Relaxed surfaces of TiZnGa2 (P4/mmm)

Miller indices refer to the conventional cell with roughly a = 4.0 Å, c = 3.9 Å. A slab's termination, or an adsorbate's site, needn't be the most stable one. Unless it was free, the lattice is the bulk crystal's, which may come from another functional.

A (111) slab (14 Ga, 7 Ti and 7 Zn atoms), relaxed in r2SCAN+rVV10:
28
Lattice="5.4792 0 0 2.6836 4.777 0 0 0 28.1645" pbc="T T F"
Zn 1.38 0.807 7.073
Ga 4.129 0.809 7.094
Ga 2.727 3.204 7.094
Ti 5.467 3.199 7.475
Ga 5.519 1.594 9.535
Ga 4.093 4.03 9.535
Zn 6.901 4.039 9.52
Ti 2.776 1.625 9.646
Ti 0.103 0.06 11.829
Ga 2.845 0.054 11.826
Ga 1.44 2.454 11.826
Zn 4.196 2.455 11.833
Zn 1.51 0.884 14.082
Ga 4.249 0.884 14.082
Ga 2.852 3.272 14.082
Ti 5.591 3.272 14.082
Ti 2.917 1.707 16.335
Ga 5.654 1.713 16.339
Ga 4.263 4.09 16.339
Zn 6.987 4.089 16.332
Ti 0.244 0.143 18.518
Ga 2.98 0.173 18.629
Ga 1.61 2.514 18.629
Zn 4.281 2.505 18.644
Ti 5.716 3.345 20.69
Zn 1.64 0.96 21.092
Ga 4.37 0.958 21.07
Ga 2.976 3.34 21.07

A (100) slab (8 Ga, 4 Ti and 4 Zn atoms), relaxed in r2SCAN+rVV10 with the first 8 atoms held:
16
Lattice="3.8346 0 0 0 3.9138 0 0 0 28.3983" pbc="T T F"
Ti 0 0 11.264
Ga 1.917 1.957 11.264
Ga 1.917 0 13.221
Zn 0 1.957 13.221
Ti 0 0 15.178
Ga 1.917 1.957 15.178
Ga 1.917 0 17.134
Zn 0 1.957 17.134
Ga 1.917 1.957 7.182
Ti 0 0 7.44
Ga 1.917 0 9.279
Zn 0 1.957 9.283
Ti 0 0 19.032
Ga 1.917 1.957 19.189
Zn 0 1.957 21.127
Ga 1.917 0 21.182

A (101) slab (24 Ga, 12 Ti and 12 Zn atoms), relaxed in r2SCAN+rVV10:
48
Lattice="5.4792 0 0 0 7.8276 0 0 0 31.1343" pbc="T T F"
Zn 1.426 5.871 7.464
Ga 4.25 5.871 7.52
Ga 2.786 0.028 8.426
Ga 2.786 3.886 8.426
Ti 0.063 4.01 8.868
Ti 0.063 7.731 8.868
Zn 4.054 1.957 9.769
Ga 1.383 1.957 9.883
Ga 1.451 5.871 10.141
Zn 4.056 5.871 10.14
Ti 2.699 0.041 11.441
Ti 2.699 3.873 11.441
Ga 5.433 0.031 11.47
Ga 5.433 3.883 11.47
Zn 1.3 1.957 12.808
Ga 4.028 1.957 12.801
Zn 1.297 5.871 12.834
Ga 4.035 5.871 12.833
Ti 5.368 0.007 14.193
Ga 2.632 3.917 14.201
Ti 5.368 3.907 14.193
Ga 2.632 7.824 14.201
Ga 1.232 1.957 15.565
Zn 3.967 1.957 15.564
Ga 1.228 5.871 15.569
Zn 3.972 5.871 15.571
Ga 5.307 0.004 16.934
Ti 2.571 3.92 16.941
Ga 5.307 3.91 16.934
Ti 2.571 7.821 16.941
Zn 1.163 1.957 18.3
Ga 3.903 1.957 18.301
Zn 1.159 5.871 18.327
Ga 3.911 5.871 18.333
Ga 2.506 3.945 19.664
Ti 5.24 3.955 19.693
Ga 2.506 7.796 19.664
Ti 5.24 7.786 19.693
Ga 1.009 1.957 20.993
Zn 3.883 1.957 20.995
Ga 1.077 5.871 21.251
Zn 3.885 5.871 21.365
Ti 2.397 0.097 22.266
Ti 2.397 3.817 22.266
Ga 5.153 3.941 22.708
Ga 5.153 7.8 22.708
Ga 3.689 1.957 23.615
Zn 1.034 1.957 23.671

A (212) slab (32 Ga, 16 Ti and 16 Zn atoms), relaxed in r2SCAN+rVV10:
64
Lattice="5.4792 0 0 -0.112 16.586 0 0 0 25.0413" pbc="T T F"
Zn 1.376 1.207 7.425
Ga 4.033 1.215 7.488
Ga 2.67 7.254 7.794
Ga 5.351 15.58 7.789
Ti 5.418 7.326 8.09
Ti 2.622 15.648 8.211
Ga 1.31 13.303 8.433
Zn 4.071 13.32 8.411
Zn 1.368 5.041 8.477
Ga 4.074 5.053 8.481
Ga 0.021 2.842 8.913
Ga 2.736 11.11 9.045
Ti 2.75 2.756 9.355
Ti -0.013 11.122 9.381
Zn 1.417 8.834 9.719
Ga 4.064 8.83 9.735
Ga 1.376 0.476 10.003
Zn 4.2 0.472 10.007
Ga 0.027 6.477 10.548
Ti 2.771 6.48 10.616
Ga 2.714 14.729 10.622
Ti -0.03 14.78 10.673
Ga 1.421 4.187 11.176
Zn 4.203 4.187 11.156
Zn 1.416 12.488 11.192
Ga 4.109 12.485 11.204
Ga 0.064 10.155 11.828
Ti 2.801 10.178 11.84
Ti 0.111 1.901 11.893
Ga 2.858 1.906 11.895
Zn 4.201 7.891 12.438
Ga 1.463 7.887 12.451
Zn 1.391 16.159 12.604
Ga 4.128 16.163 12.59
Ti 0.113 5.563 13.148
Ga 2.845 5.558 13.146
Ga 0.048 13.895 13.214
Ti 2.79 13.872 13.201
Ga 1.482 11.565 13.837
Zn 4.175 11.562 13.849
Zn 1.5 3.277 13.885
Ga 4.282 3.277 13.866
Ti 2.932 0.984 14.425
Ti 0.142 9.27 14.368
Ga 2.877 9.321 14.419
Ga 0.197 0.987 14.493
Zn 1.503 6.992 15.034
Ga 4.328 6.987 15.038
Ga 1.527 15.219 15.306
Zn 4.174 15.215 15.322
Ti 2.953 4.708 15.686
Ti 0.125 12.928 15.66
Ga 2.856 12.94 15.997
Ga 0.203 4.622 16.129
Ga 1.629 2.411 16.56
Zn 4.335 2.423 16.564
Zn 1.52 10.73 16.631
Ga 4.281 10.746 16.608
Ti 2.969 8.402 16.831
Ti 0.286 0.138 16.952
Ga 3.033 0.21 17.247
Ga 0.24 8.47 17.252
Ga 1.67 6.249 17.554
Zn 4.327 6.256 17.617
